Relaxed structures: Li4CuAsF3

Shear strain was applied to Li4CuAsF3 between [0001] and [11-20]. The strain is the decrease of the right angle between them, in hundredths of a radian. Indices refer to the conventional cell of the ordered crystal (P6/mmm). Only the atoms relaxed in the strained cells.

Li4CuAsF3 (P6/mmm), +1.2% shear strain between [0001] and [11-20], relaxed in PBEsol (VASP):
{"group": "C2/m", "cell": {"a": 5.163, "b": 8.942, "c": 4.922, "beta": 90.69}, "sites": [["As", "2a", 0, 0, 0], ["Cu", "2c", 0, 0, 0.5], ["F", "2d", 0, 0.5, 0.5], ["F", "4f", 0.25, 0.25, 0.5], ["Li", "8j", 0.0036, 0.3333, 0.7234]]}

Li4CuAsF3 (P6/mmm), +2.4% shear strain between [0001] and [11-20], relaxed in PBEsol (VASP):
{"group": "C2/m", "cell": {"a": 5.163, "b": 8.942, "c": 4.922, "beta": 91.38}, "sites": [["As", "2a", 0, 0, 0], ["Cu", "2c", 0, 0, 0.5], ["F", "2d", 0, 0.5, 0.5], ["F", "4f", 0.25, 0.25, 0.5], ["Li", "8j", 0.0074, 0.3333, 0.7235]]}

Li4CuAsF3 (P6/mmm), +3.6% shear strain between [0001] and [11-20], relaxed in PBEsol (VASP):
{"group": "C2/m", "cell": {"a": 5.163, "b": 8.942, "c": 4.922, "beta": 92.06}, "sites": [["As", "2a", 0, 0, 0], ["Cu", "2c", 0, 0, 0.5], ["F", "2d", 0, 0.5, 0.5], ["F", "4f", 0.25, 0.25, 0.5], ["Li", "8j", 0.011, 0.3334, 0.7236]]}
